Relaxed point defects in BeZn3Se4 (I-42m)

Each is one defect in a periodic cell, named by the atoms that it adds and removes. Nearby atoms may have rearranged, and its site needn't be the most stable one. Unless it was free, the lattice is the bulk crystal's, which may come from another functional.

One Se vacancy (Be6Se23Zn18, charge +2), relaxed in r2SCAN:
47
Lattice="2.7713 -8.3139 -5.5254 2.7713 8.3139 -5.5254 8.3139 -2.7713 5.5254" pbc="T T T"
Zn 5.558 -2.791 -8.347
Zn 8.642 -0.276 -7.962
Zn 5.272 3.095 -7.962
Se 4.069 -4.069 -6.851
Se 6.973 -1.488 -6.821
Se 4.054 1.427 -6.833
Zn 5.894 -5.199 -5.83
Be 8.331 -2.766 -5.516
Be 2.806 -2.741 -5.527
Zn 5.548 0.015 -5.478
Zn 11.081 -0.02 -5.494
Be 8.304 2.756 -5.496
Zn 5.516 5.517 -5.481
Se 12.546 -4.073 -4.222
Se 7.066 -4.022 -4.15
Se 4.066 -1.459 -4.209
Se 9.602 -1.454 -4.225
Se 7.025 1.467 -4.213
Se 4.066 4.031 -4.225
Zn 8.381 -5.546 -2.765
Zn 11.039 -2.768 -2.798
Zn 5.542 -2.705 -2.762
Zn 2.744 0.024 -2.798
Zn 11.058 2.74 -2.807
Zn 5.558 2.752 -2.774
Zn 8.287 5.511 -2.811
Zn 8.308 -0.002 -2.749
Se 9.766 -9.779 -1.342
Se 6.88 -6.801 -1.294
Se 4.286 -4.209 -1.29
Se 9.809 -4.24 -1.303
Se 1.311 -1.327 -1.337
Se 6.843 -1.286 -1.292
Se 4.231 1.278 -1.309
Se 9.793 1.294 -1.317
Se 6.833 4.244 -1.316
Be 10.738 5.192 -0.368
Zn 8.311 -2.779 -0.006
Be 5.568 0.016 0.007
Be 11.062 -0.02 -0.011
Zn 8.292 2.741 -0.019
Se 9.817 -6.86 1.275
Se 6.843 -4.248 1.296
Se 4.218 -1.283 1.28
Se 9.775 -1.305 1.29
Se 6.849 1.289 1.314
Zn 8.338 -0.022 2.729

One Se vacancy (Be6Se23Zn18, charge -2), relaxed in r2SCAN:
47
Lattice="2.7713 -8.3139 -5.5254 2.7713 8.3139 -5.5254 8.3139 -2.7713 5.5254" pbc="T T T"
Zn 5.573 -2.807 -8.156
Se 7.069 -1.307 -6.963
Se 4.147 1.515 -6.915
Se 4.159 -4.196 -6.655
Be 8.307 -2.637 -5.59
Zn 5.528 0.014 -5.585
Be 2.821 2.735 -5.561
Be 2.797 -2.833 -5.455
Be 13.605 -2.771 -5.414
Zn 5.581 -5.763 -5.019
Se 12.446 -4.209 -4.15
Se 7.095 -3.931 -4.196
Se 4.081 -1.446 -4.179
Se 9.651 -1.433 -4.215
Se 7.01 1.488 -4.197
Se 4.055 4.082 -4.219
Zn 2.96 -6.637 -3.882
Zn 5.541 -7.543 -3.313
Zn 8.311 0.008 -2.766
Zn 5.509 2.775 -2.762
Zn 8.298 -5.473 -2.719
Zn 5.517 -2.799 -2.691
Zn 11.101 -2.752 -2.7
Zn 2.77 0.008 -2.691
Se 9.705 -9.787 -1.35
Se 6.837 -6.791 -1.276
Se 4.208 -4.294 -1.343
Se 6.862 -1.294 -1.275
Se 4.245 1.333 -1.26
Se 9.793 1.299 -1.306
Se 6.82 4.266 -1.316
Se 9.822 -4.255 -1.245
Se 1.232 -1.22 -1.21
Zn 2.804 -2.793 -0.059
Zn 8.354 -8.225 0.026
Be 5.528 -5.467 -0.005
Zn 8.329 -2.773 0.044
Be 5.518 -0.023 0.006
Zn 8.239 2.714 0.004
Se 9.809 -1.287 1.335
Se 4.137 -1.22 1.293
Se 9.913 -6.938 1.39
Se 6.854 -4.232 1.355
Se 6.805 1.276 1.373
Zn 5.457 -2.717 2.701
Zn 8.398 -5.563 2.781
Zn 8.357 0.016 2.835

One Se vacancy (Be6Se23Zn18, charge +1, atomic moments summing to 0.4 μB), relaxed in r2SCAN:
47
Lattice="2.7713 -8.3139 -5.5254 2.7713 8.3139 -5.5254 8.3139 -2.7713 5.5254" pbc="T T T"
Zn 5.569 -2.799 -8.278
Se 7.017 -1.432 -6.871
Se 4.105 1.463 -6.864
Se 4.082 -4.101 -6.81
Zn 5.699 -5.405 -5.572
Be 2.794 -2.775 -5.514
Be 8.326 -2.738 -5.547
Zn 5.545 -0.006 -5.521
Zn 11.085 -0.005 -5.506
Be 8.324 2.778 -5.5
Zn 5.534 5.528 -5.496
Se 12.553 -4.092 -4.203
Se 7.057 -4.017 -4.17
Se 4.075 -1.467 -4.205
Se 9.618 -1.462 -4.22
Se 7.013 1.469 -4.214
Se 4.069 4.052 -4.218
Zn 5.512 -8.189 -2.75
Zn 11.074 -2.759 -2.765
Zn 2.77 0.021 -2.78
Zn 8.305 -0.002 -2.762
Zn 5.546 2.761 -2.762
Zn 8.248 5.552 -2.795
Zn 2.843 -5.54 -2.709
Zn 8.349 -5.535 -2.743
Zn 5.542 -2.734 -2.739
Se 9.774 -9.785 -1.336
Se 6.863 -6.811 -1.287
Se 4.273 -4.223 -1.284
Se 9.815 -4.244 -1.294
Se 1.31 -1.323 -1.335
Se 6.84 -1.282 -1.284
Se 4.224 1.296 -1.283
Se 9.794 1.294 -1.32
Se 6.831 4.244 -1.305
Be 10.78 5.226 -0.31
Zn 8.312 -2.781 0.001
Be 5.534 -0.001 0.019
Be 11.097 -0.005 -0.027
Zn 8.295 2.743 -0.008
Se 9.86 -6.909 1.306
Se 6.848 -4.238 1.332
Se 9.799 -1.3 1.288
Se 4.166 -1.237 1.32
Se 6.838 1.293 1.322
Zn 8.336 -5.604 2.721
Zn 8.345 -0.008 2.736

One Se vacancy (Be6Se23Zn18, charge -1, atomic moments summing to 0.5 μB), relaxed in r2SCAN:
47
Lattice="2.7713 -8.3139 -5.5254 2.7713 8.3139 -5.5254 8.3139 -2.7713 5.5254" pbc="T T T"
Zn 5.566 -2.808 -8.187
Se 7.063 -1.31 -6.973
Se 4.184 1.506 -6.967
Se 4.159 -4.18 -6.678
Be 8.305 -2.672 -5.588
Zn 5.531 0.017 -5.569
Be 2.843 2.755 -5.585
Be 2.8 -2.827 -5.478
Be 13.653 -2.795 -5.48
Zn 5.486 -5.775 -5.061
Se 12.498 -4.145 -4.157
Se 7.042 -3.991 -4.212
Se 4.088 -1.454 -4.192
Se 9.625 -1.44 -4.227
Se 6.992 1.492 -4.188
Se 4.067 4.082 -4.219
Zn 3.062 -6.381 -3.627
Zn 5.382 -7.783 -3.125
Zn 8.299 0.004 -2.764
Zn 8.309 -5.474 -2.737
Zn 5.521 -2.798 -2.694
Zn 11.078 -2.749 -2.717
Zn 2.785 0.011 -2.722
Zn 5.491 2.772 -2.731
Se 4.194 -4.308 -1.37
Se 9.749 -9.764 -1.328
Se 6.816 -6.785 -1.315
Se 9.82 -4.255 -1.26
Se 6.85 -1.293 -1.272
Se 9.803 1.297 -1.316
Se 6.825 4.263 -1.308
Se 1.269 -1.229 -1.228
Se 4.203 1.327 -1.215
Zn 8.312 -8.233 -0.003
Be 5.512 -5.472 -0.011
Zn 2.819 -2.801 -0.046
Zn 8.328 -2.775 0.037
Be 5.527 -0.007 0.02
Zn 8.283 2.739 -0.001
Se 9.83 -1.285 1.301
Se 4.141 -1.209 1.315
Se 9.903 -6.956 1.356
Se 6.857 -4.235 1.352
Se 6.837 1.297 1.36
Zn 5.476 -2.725 2.728
Zn 8.395 -5.566 2.781
Zn 8.383 0.028 2.804

One Se vacancy (Be6Se23Zn18, charge -3, atomic moments summing to 0.5 μB), relaxed in r2SCAN:
47
Lattice="2.7713 -8.3139 -5.5254 2.7713 8.3139 -5.5254 8.3139 -2.7713 5.5254" pbc="T T T"
Zn 5.53 -2.723 -8.231
Se 7.056 -1.376 -6.87
Se 4.127 1.556 -6.857
Se 4.123 -4.053 -6.754
Be 13.591 -2.784 -5.553
Zn 5.507 0.035 -5.578
Be 2.77 -2.797 -5.475
Be 8.305 -2.678 -5.533
Be 2.789 2.726 -5.54
Zn 5.555 -5.768 -4.984
Zn 3.569 -6.937 -4.254
Se 12.421 -4.128 -4.205
Se 7.097 -3.957 -4.162
Se 4.077 -1.436 -4.167
Se 9.65 -1.424 -4.201
Se 6.999 1.507 -4.191
Se 4.04 4.096 -4.213
Zn 5.445 -7.773 -2.982
Zn 8.302 0.016 -2.768
Zn 8.307 -5.472 -2.688
Zn 5.507 -2.806 -2.687
Zn 11.128 -2.693 -2.678
Zn 2.746 0.01 -2.691
Zn 5.486 2.784 -2.748
Se 9.651 -9.779 -1.397
Se 4.211 -4.298 -1.334
Se 1.215 -1.267 -1.271
Se 6.843 -1.277 -1.274
Se 4.226 1.331 -1.257
Se 9.775 1.308 -1.306
Se 6.808 4.27 -1.313
Se 6.896 -6.786 -1.207
Se 9.811 -4.201 -1.245
Zn 2.792 -2.798 -0.068
Be 5.538 -5.458 0.001
Be 5.495 -0.011 0.007
Zn 8.231 2.73 0.019
Zn 8.413 -8.229 0.085
Zn 8.307 -2.753 0.05
Se 4.113 -1.22 1.28
Se 9.952 -6.922 1.393
Se 6.842 -4.227 1.36
Se 9.767 -1.264 1.363
Se 6.779 1.287 1.365
Zn 8.419 -5.602 2.723
Zn 5.422 -2.708 2.672
Zn 8.328 0.061 2.868

One Zn vacancy (Be6Se24Zn17, charge -2), relaxed in r2SCAN:
47
Lattice="2.7713 -8.3139 -5.5254 2.7713 8.3139 -5.5254 8.3139 -2.7713 5.5254" pbc="T T T"
Be 5.543 -0.009 -11.029
Zn 5.634 -2.726 -8.221
Zn 8.264 -0.065 -8.227
Zn 5.482 2.732 -8.199
Se 4.071 -4.071 -6.837
Se 6.999 -1.442 -6.754
Se 4.101 1.452 -6.745
Be 8.297 -2.758 -5.588
Zn 5.541 -5.557 -5.525
Be 2.783 -2.758 -5.474
Zn 11.07 -0.004 -5.505
Be 8.297 2.752 -5.481
Zn 5.545 5.531 -5.525
Se 4.096 -1.446 -4.31
Se 6.989 1.448 -4.306
Se 4.065 -7.015 -4.195
Se 7.014 -4.076 -4.225
Se 12.562 -4.067 -4.182
Se 9.611 -1.488 -4.214
Se 4.062 4.079 -4.219
Zn 8.305 -5.539 -2.765
Zn 5.456 -2.734 -2.841
Zn 2.826 -0.075 -2.839
Zn 8.268 0.071 -2.84
Zn 5.603 2.72 -2.845
Zn 8.304 5.538 -2.762
Zn 11.133 -2.68 -2.698
Se 9.787 -9.788 -1.305
Se 6.849 -6.844 -1.313
Se 4.26 -4.231 -1.308
Se 9.791 -4.247 -1.321
Se 1.302 -1.286 -1.312
Se 6.835 -1.295 -1.349
Se 4.243 1.296 -1.334
Se 9.774 1.309 -1.321
Se 6.845 4.222 -1.322
Be 11.107 -0.011 -0.059
Zn 8.325 -2.746 -0.033
Be 5.544 -0.005 -0.031
Zn 8.336 2.79 -0.006
Se 9.784 -6.862 1.322
Se 6.861 -4.218 1.301
Se 4.247 -1.286 1.309
Se 9.786 -1.294 1.307
Se 6.845 1.3 1.299
Zn 8.317 -5.545 2.76
Zn 8.325 -0.003 2.759

One Zn vacancy (Be6Se24Zn17, charge -1, atomic moments summing to 0.7 μB), relaxed in r2SCAN:
47
Lattice="2.7713 -8.3139 -5.5254 2.7713 8.3139 -5.5254 8.3139 -2.7713 5.5254" pbc="T T T"
Be 5.547 -0.007 -11.036
Zn 5.609 -2.738 -8.221
Zn 8.282 -0.046 -8.237
Zn 5.517 2.75 -8.222
Se 4.071 -4.081 -6.837
Se 7.023 -1.46 -6.782
Se 4.065 1.486 -6.798
Zn 5.542 -5.557 -5.522
Be 2.792 -2.762 -5.473
Be 8.299 -2.766 -5.54
Zn 11.079 0.002 -5.515
Be 2.782 2.763 -5.527
Be 8.296 2.757 -5.477
Zn 5.543 5.531 -5.522
Se 4.108 -1.42 -4.344
Se 6.97 1.437 -4.338
Se 4.068 -7.017 -4.199
Se 7.007 -4.074 -4.217
Se 12.565 -4.08 -4.202
Se 9.62 -1.477 -4.21
Se 4.072 4.077 -4.203
Zn 8.307 -5.543 -2.763
Zn 5.464 -2.707 -2.837
Zn 2.835 -0.08 -2.828
Zn 8.26 0.074 -2.839
Zn 5.608 2.708 -2.828
Zn 11.085 2.775 -2.756
Zn 8.305 5.536 -2.762
Zn 11.126 -2.733 -2.716
Se 9.782 -9.791 -1.303
Se 6.85 -6.836 -1.31
Se 4.265 -4.215 -1.318
Se 9.783 -4.248 -1.316
Se 1.31 -1.291 -1.313
Se 6.839 -1.285 -1.346
Se 4.243 1.296 -1.333
Se 9.777 1.296 -1.322
Se 6.84 4.226 -1.322
Zn 8.323 -2.746 -0.027
Be 5.536 -0.003 -0.022
Zn 8.319 2.776 0.001
Se 9.782 -6.853 1.326
Se 6.859 -4.22 1.3
Se 4.244 -1.293 1.311
Se 9.785 -1.3 1.317
Se 6.842 1.294 1.3
Zn 8.315 -0.006 2.768

One Be vacancy (Be5Se24Zn18, charge -2), loosely relaxed in r2SCAN:
47
Lattice="2.7713 -8.3139 -5.5254 2.7713 8.3139 -5.5254 8.3139 -2.7713 5.5254" pbc="T T T"
Zn 5.478 -2.765 -8.316
Se 7.025 -1.478 -6.852
Se 4.07 1.47 -6.853
Se 4.079 -4.094 -6.827
Zn 5.563 0.008 -5.557
Be 2.777 -2.807 -5.529
Be 8.329 -2.76 -5.537
Be 2.772 2.758 -5.528
Zn 5.513 -5.579 -5.447
Se 4.076 -7.02 -4.216
Se 7.037 -4.063 -4.22
Se 12.553 -4.087 -4.212
Se 4.1 -1.48 -4.245
Se 9.62 -1.468 -4.213
Se 7.018 1.478 -4.205
Se 4.076 4.064 -4.224
Zn 5.514 -8.244 -2.787
Zn 2.851 -5.572 -2.791
Zn 8.311 -5.554 -2.756
Zn 5.547 -2.786 -2.768
Zn 11.11 -2.849 -2.795
Zn 8.339 0.003 -2.755
Zn 2.753 -0.077 -2.744
Zn 5.531 2.784 -2.745
Se 9.769 -9.786 -1.318
Se 6.843 -6.831 -1.284
Se 4.261 -4.237 -1.289
Se 9.771 -4.249 -1.283
Se 1.306 -1.314 -1.328
Se 6.843 -1.299 -1.31
Se 4.233 1.301 -1.319
Se 9.796 1.303 -1.309
Se 6.85 4.248 -1.313
Zn 8.353 -8.344 -0.065
Zn 2.739 -2.734 -0.066
Be 5.558 -5.529 0.011
Zn 8.309 -2.769 0.041
Be 5.514 0 -0.008
Zn 8.344 2.798 0.064
Se 9.8 -6.869 1.303
Se 6.832 -4.24 1.334
Se 4.216 -1.286 1.293
Se 9.788 -1.295 1.331
Se 6.823 1.301 1.287
Zn 8.392 -5.533 2.771
Zn 5.546 -2.685 2.779
Zn 8.238 -0.02 2.797

One Be vacancy (Be5Se24Zn18, charge -1, atomic moments summing to 0.7 μB), relaxed in r2SCAN:
47
Lattice="2.7713 -8.3139 -5.5254 2.7713 8.3139 -5.5254 8.3139 -2.7713 5.5254" pbc="T T T"
Zn 5.479 -2.749 -8.315
Se 7.023 -1.471 -6.853
Se 4.077 1.466 -6.855
Se 4.082 -4.084 -6.828
Be 2.775 -2.8 -5.522
Be 8.325 -2.761 -5.532
Zn 5.557 0.007 -5.547
Be 2.777 2.763 -5.538
Be 8.321 2.777 -5.5
Zn 5.522 -5.566 -5.444
Se 4.07 -7.022 -4.244
Se 7.038 -4.06 -4.211
Se 12.564 -4.067 -4.242
Se 4.093 -1.478 -4.233
Se 9.619 -1.474 -4.207
Se 7.015 1.474 -4.203
Se 4.069 4.067 -4.22
Zn 5.507 -8.239 -2.782
Zn 2.854 -5.584 -2.781
Zn 11.117 -2.853 -2.788
Zn 5.545 -2.784 -2.763
Zn 2.764 -0.041 -2.753
Zn 8.315 -5.549 -2.748
Zn 8.328 0 -2.746
Zn 5.534 2.779 -2.743
Se 9.766 -9.773 -1.362
Se 1.312 -1.31 -1.355
Se 6.849 -6.839 -1.285
Se 4.254 -4.237 -1.289
Se 9.777 -4.249 -1.283
Se 6.841 -1.304 -1.306
Se 4.236 1.307 -1.309
Se 9.794 1.305 -1.313
Se 6.845 4.244 -1.308
Zn 8.342 -8.355 -0.024
Zn 8.311 -2.771 0.029
Zn 2.728 -2.75 -0.033
Be 5.52 -0.004 -0.004
Zn 8.345 2.792 0.069
Se 9.808 -6.878 1.306
Se 6.835 -4.245 1.328
Se 4.208 -1.285 1.296
Se 9.794 -1.293 1.313
Se 6.818 1.299 1.297
Zn 8.372 -5.546 2.764
Zn 5.529 -2.726 2.77
Zn 8.281 -0.002 2.773

One interstitial Se atom (Be6Se25Zn18, charge -2), loosely relaxed in r2SCAN:
49
Lattice="2.7713 -8.3139 -5.5254 2.7713 8.3139 -5.5254 8.3139 -2.7713 5.5254" pbc="T T T"
Zn 5.547 -2.636 -8.32
Zn 5.551 2.663 -8.283
Se 7.118 -1.451 -6.798
Se 4.047 1.426 -6.813
Se 4.203 -4.005 -6.709
Zn 5.577 -0.023 -5.555
Zn 5.415 5.417 -5.581
Zn 5.744 -5.448 -5.539
Be 8.381 -2.763 -5.479
Be 8.324 2.73 -5.509
Be 2.775 -2.711 -5.411
Se 13.108 -3.709 -4.298
Se 4.317 -6.85 -4.229
Se 7.162 -4.076 -4.165
Se 4.164 -1.474 -4.181
Se 9.709 -1.502 -4.187
Se 7.029 1.434 -4.202
Se 3.982 4.024 -4.224
Se 10.749 -5.217 -3.372
Zn 2.746 0.053 -2.938
Zn 5.625 -8.297 -2.771
Zn 5.565 -2.911 -2.809
Zn 11.201 -2.937 -2.808
Zn 8.338 -0.083 -2.764
Zn 5.505 2.757 -2.807
Zn 11.049 2.775 -2.74
Zn 8.307 5.586 -2.651
Zn 8.517 -5.435 -2.601
Se 6.812 -1.44 -1.388
Se 1.394 -1.281 -1.443
Se 4.194 1.239 -1.419
Se 9.889 -9.678 -1.348
Se 6.93 -6.819 -1.28
Se 4.24 -4.318 -1.307
Se 9.723 1.297 -1.294
Se 6.792 4.218 -1.328
Se 9.684 -4.033 -0.778
Be 5.287 -0.346 -0.214
Be 0.349 0.207 -0.107
Zn 7.88 2.407 -0.068
Zn 8.376 -8.332 0.026
Be 11.012 -0.031 -0.007
Zn 8.144 -2.64 0.289
Se 6.376 0.824 1.106
Se 4.079 -1.511 1.281
Se 9.809 -6.872 1.395
Se 6.725 -4.265 1.422
Se 9.685 -1.119 1.394
Zn 8.202 0.363 2.724

One interstitial Se atom (Be6Se25Zn18, charge -1, atomic moments summing to 0.7 μB), loosely relaxed in r2SCAN:
49
Lattice="2.7713 -8.3139 -5.5254 2.7713 8.3139 -5.5254 8.3139 -2.7713 5.5254" pbc="T T T"
Se 4.982 -0.708 -9.356
Zn 5.551 2.675 -8.287
Zn 5.568 -2.739 -8.217
Se 4.094 -4.065 -6.765
Se 7.115 -1.474 -6.732
Se 4.041 1.491 -6.748
Zn 5.722 -5.424 -5.563
Be 8.391 -2.77 -5.465
Zn 5.547 -0.032 -5.525
Be 8.324 2.729 -5.542
Zn 5.456 5.463 -5.539
Be 2.758 -2.765 -5.442
Se 4.296 -6.838 -4.268
Se 7.155 -4.072 -4.166
Se 4.12 -1.512 -4.187
Se 9.683 -1.468 -4.192
Se 7.01 1.448 -4.224
Se 3.963 4.068 -4.217
Se 11.043 -4.969 -3.698
Zn 5.468 2.737 -2.851
Zn 8.611 -5.513 -2.798
Zn 5.559 -2.892 -2.778
Zn 8.286 -0.068 -2.796
Zn 2.756 -0.023 -2.837
Zn 11.053 2.75 -2.78
Zn 5.553 -8.278 -2.729
Zn 8.276 5.546 -2.702
Zn 11.007 -2.788 -2.624
Se 6.794 -1.384 -1.351
Se 1.315 -1.319 -1.374
Se 4.215 1.247 -1.378
Se 6.733 4.218 -1.395
Se 9.807 -9.776 -1.3
Se 6.922 -6.802 -1.33
Se 4.221 -4.298 -1.299
Se 9.745 1.255 -1.347
Se 9.665 -4.162 -0.959
Zn 7.937 2.437 -0.267
Be 5.332 -0.242 -0.104
Be 0.228 0.144 -0.079
Zn 8.329 -8.297 -0.002
Be 11.013 -0.008 0.026
Zn 8.167 -2.715 0.179
Se 6.567 0.923 1.204
Se 4.102 -1.425 1.321
Se 9.8 -6.885 1.366
Se 6.743 -4.273 1.383
Se 9.734 -1.257 1.36
Zn 8.264 0.084 2.762

One interstitial Zn atom (Be6Se24Zn19, charge +2), loosely relaxed in r2SCAN:
49
Lattice="2.7713 -8.3139 -5.5254 2.7713 8.3139 -5.5254 8.3139 -2.7713 5.5254" pbc="T T T"
Be 5.539 0.015 -11.035
Zn 5.564 -2.766 -8.276
Zn 8.295 -0.006 -8.302
Zn 5.54 2.764 -8.285
Se 4.106 -4.048 -6.808
Se 7.019 -1.466 -6.833
Se 4.079 1.471 -6.839
Be 8.314 -2.759 -5.551
Zn 5.533 -5.569 -5.515
Be 2.775 -2.788 -5.524
Zn 5.558 0.007 -5.55
Zn 11.084 -0.004 -5.529
Be 2.872 2.775 -5.526
Zn 5.547 5.524 -5.522
Se 4.065 -7.01 -4.214
Se 7.037 -4.089 -4.246
Se 12.587 -4.054 -4.19
Se 4.067 -1.456 -4.236
Se 9.631 -1.495 -4.241
Se 6.995 1.493 -4.242
Se 4.081 4.078 -4.204
Zn 5.443 -2.907 -2.895
Zn 8.317 0.003 -2.921
Zn 11.108 -2.746 -2.779
Zn 5.547 2.77 -2.774
Zn 8.211 -5.427 -2.631
Zn 2.862 -0.136 -2.626
Se 6.815 -1.327 -1.353
Se 9.766 -9.811 -1.294
Se 6.832 -6.864 -1.307
Se 4.242 -4.249 -1.311
Se 9.831 -4.24 -1.32
Se 1.274 -1.319 -1.283
Se 4.248 1.315 -1.314
Se 9.816 1.336 -1.345
Se 6.823 4.262 -1.336
Be 5.537 -5.563 -0.029
Zn 8.316 -2.905 0.003
Be 5.453 -0.003 0.006
Zn 8.318 0.004 -0.003
Zn 8.318 2.937 0.003
Se 9.798 -6.858 1.291
Se 6.799 -4.249 1.305
Se 4.227 -1.304 1.307
Se 9.816 -1.324 1.35
Se 6.825 1.329 1.345
Zn 8.417 -5.428 2.62
Zn 5.527 -2.755 2.758
Zn 8.322 0.005 2.928

Se in place of one Be atom (Be5Se25Zn18, charge +2), relaxed in r2SCAN:
48
Lattice="2.7713 -8.3139 -5.5254 2.7713 8.3139 -5.5254 8.3139 -2.7713 5.5254" pbc="T T T"
Zn 5.631 -2.851 -8.195
Zn 8.393 -0.074 -8.201
Zn 5.47 2.851 -8.184
Se 4.066 -4.084 -6.81
Se 7.027 -1.473 -6.808
Se 4.063 1.471 -6.816
Zn 5.636 -5.468 -5.56
Be 8.329 -2.768 -5.517
Zn 5.55 0.003 -5.519
Zn 11.006 0.073 -5.466
Be 8.293 2.755 -5.52
Zn 5.594 5.465 -5.472
Se 7.044 -4.042 -4.2
Se 4.094 -1.491 -4.242
Se 9.618 -1.465 -4.214
Se 7.01 1.467 -4.214
Se 4.066 4.061 -4.217
Se 4.211 -6.865 -4.041
Se 12.383 -4.248 -4.02
Zn 2.878 0.073 -2.865
Zn 10.998 2.688 -2.854
Zn 8.218 5.481 -2.855
Zn 8.31 -5.536 -2.763
Zn 5.559 -2.755 -2.767
Zn 8.303 0.001 -2.765
Zn 5.551 2.759 -2.77
Zn 10.977 -2.705 -2.665
Se 9.623 -9.603 -1.506
Se 1.465 -1.461 -1.511
Se 6.834 -6.812 -1.307
Se 9.758 -4.259 -1.28
Se 4.277 -4.237 -1.308
Se 6.843 -1.294 -1.313
Se 4.242 1.307 -1.31
Se 9.782 1.298 -1.308
Se 6.832 4.252 -1.316
Zn 8.225 2.7 -0.08
Be 11.086 -5.529 -0.004
Zn 8.295 -2.765 -0.004
Be 5.536 -0.015 -0.032
Be 11.08 0.003 -0.007
Se 11.073 5.526 -0.01
Se 9.804 -6.856 1.292
Se 6.828 -4.243 1.289
Se 4.211 -1.284 1.275
Se 9.788 -1.295 1.29
Se 6.794 1.295 1.295
Zn 8.392 0.1 2.657

Zn in place of one Se atom (Be6Se23Zn19, charge +2), loosely relaxed in r2SCAN:
48
Lattice="2.7713 -8.3139 -5.5254 2.7713 8.3139 -5.5254 8.3139 -2.7713 5.5254" pbc="T T T"
Zn 5.56 -2.795 -8.326
Zn 8.517 -0.14 -8.069
Zn 5.401 2.983 -8.072
Se 4.064 -4.075 -6.842
Se 6.975 -1.468 -6.831
Se 4.073 1.443 -6.843
Zn 5.803 -5.284 -5.734
Be 8.334 -2.754 -5.526
Be 2.8 -2.747 -5.523
Zn 5.539 0.016 -5.479
Zn 11.077 -0.02 -5.495
Be 8.306 2.764 -5.493
Zn 5.519 5.514 -5.485
Zn 4.006 -7.067 -4.28
Se 12.548 -4.072 -4.21
Se 7.059 -4.024 -4.163
Se 4.068 -1.464 -4.205
Se 9.604 -1.457 -4.217
Se 7.022 1.47 -4.203
Se 4.066 4.04 -4.219
Zn 8.372 -5.533 -2.754
Zn 11.043 -2.761 -2.777
Zn 5.548 -2.713 -2.756
Zn 2.763 0.028 -2.799
Zn 11.053 2.738 -2.794
Zn 5.553 2.763 -2.768
Zn 8.279 5.517 -2.795
Zn 8.308 0.003 -2.747
Se 9.776 -9.771 -1.338
Se 6.879 -6.799 -1.286
Se 4.286 -4.207 -1.287
Se 9.81 -4.239 -1.296
Se 1.321 -1.322 -1.337
Se 6.846 -1.285 -1.29
Se 4.236 1.282 -1.299
Se 9.792 1.3 -1.308
Se 6.832 4.249 -1.308
Be 10.782 5.228 -0.322
Zn 8.316 -2.773 -0.005
Be 5.565 0.01 0.008
Be 11.076 -0.006 -0.013
Zn 8.285 2.741 -0.019
Se 9.821 -6.862 1.286
Se 6.846 -4.237 1.303
Se 4.209 -1.274 1.291
Se 9.79 -1.3 1.286
Se 6.842 1.296 1.319
Zn 8.343 -0.011 2.719

Zn in place of one Se atom (Be6Se23Zn19, charge -2), relaxed in r2SCAN:
48
Lattice="2.7713 -8.3139 -5.5254 2.7713 8.3139 -5.5254 8.3139 -2.7713 5.5254" pbc="T T T"
Zn 5.545 -2.765 -8.176
Zn 5.907 2.219 -7.945
Se 7.069 -1.39 -6.888
Se 4.138 -4.171 -6.747
Se 3.974 1.409 -6.678
Be 8.279 -2.712 -5.559
Be 2.805 -2.906 -5.474
Zn 5.552 -0.109 -5.511
Zn 11.158 -0.034 -5.476
Zn 5.482 5.618 -5.486
Zn 5.713 -5.892 -5.258
Zn 3.657 -7.014 -4.594
Se 12.488 -4.153 -4.225
Se 7.081 -4.02 -4.207
Se 4.058 -1.538 -4.162
Se 9.63 -1.477 -4.196
Se 7.043 1.446 -4.214
Se 4.029 4.081 -4.197
Zn 5.4 -7.199 -3.022
Zn 11.147 2.62 -2.826
Zn 5.559 2.777 -2.816
Zn 8.336 -5.493 -2.724
Zn 5.533 -2.854 -2.726
Zn 11.104 -2.797 -2.744
Zn 2.748 -0.042 -2.726
Zn 8.296 -0.042 -2.736
Se 9.611 -9.829 -1.457
Se 1.203 -1.357 -1.373
Se 4.346 1.237 -1.415
Se 6.852 -1.37 -1.266
Se 9.756 1.273 -1.291
Se 6.806 4.249 -1.325
Se 6.924 -6.764 -1.19
Se 9.845 -4.286 -1.237
Se 4.229 -4.207 -1.17
Be 10.83 5.439 -0.209
Be 5.492 -0.068 -0.005
Zn 8.233 2.732 0.014
Be 5.59 -5.492 0.069
Zn 8.329 -2.83 0.052
Be 11.021 -0.015 0.071
Se 4.024 -1.111 1.323
Se 6.785 1.263 1.332
Se 9.939 -7.043 1.4
Se 6.836 -4.236 1.398
Se 9.741 -1.31 1.38
Zn 5.316 -2.685 2.62
Zn 8.291 0.02 2.84

Zn in place of one Se atom (Be6Se23Zn19, charge -4), loosely relaxed in r2SCAN:
48
Lattice="2.7713 -8.3139 -5.5254 2.7713 8.3139 -5.5254 8.3139 -2.7713 5.5254" pbc="T T T"
Zn 6.238 0.717 -9.442
Zn 5.509 -2.696 -8.212
Se 4.066 -4.039 -6.808
Se 7.095 -1.507 -6.773
Se 4.046 1.574 -6.743
Zn 5.589 0.029 -5.632
Be 8.284 -2.826 -5.454
Zn 5.514 5.575 -5.48
Zn 4.96 -6.082 -4.905
Se 12.458 -4.157 -4.29
Se 7.037 -4.113 -4.206
Se 9.678 -1.481 -4.217
Se 4.105 -1.447 -4.238
Se 7.051 1.495 -4.221
Se 4.022 4.089 -4.183
Zn 5.522 -7.882 -2.97
Zn 3.222 -5.537 -2.983
Zn 5.579 -2.816 -2.806
Zn 8.353 -0.014 -2.807
Zn 5.481 2.704 -2.756
Zn 8.248 5.557 -2.794
Zn 8.287 -5.507 -2.719
Zn 11.226 -2.695 -2.747
Zn 2.813 -0.019 -2.726
Se 9.731 -9.816 -1.375
Se 1.267 -1.361 -1.373
Se 9.824 -4.173 -1.324
Se 6.878 -1.299 -1.34
Se 4.23 1.28 -1.284
Se 9.757 1.288 -1.301
Se 6.811 4.203 -1.327
Se 6.93 -6.828 -1.191
Se 4.289 -4.162 -1.214
Be 10.998 5.454 -0.171
Be 5.493 -0.065 -0.053
Be 5.598 -5.508 0.014
Be 11.087 -5.511 -0.045
Zn 8.317 -2.773 0.001
Zn 8.194 2.69 0.049
Zn 8.439 -8.306 0.065
Be 11.023 -0.03 0.068
Se 9.836 -6.768 1.303
Se 6.848 -4.235 1.342
Se 4.247 -1.313 1.292
Se 6.739 1.229 1.334
Se 9.729 -1.302 1.384
Zn 8.333 -5.599 2.719
Zn 8.292 0.07 2.837
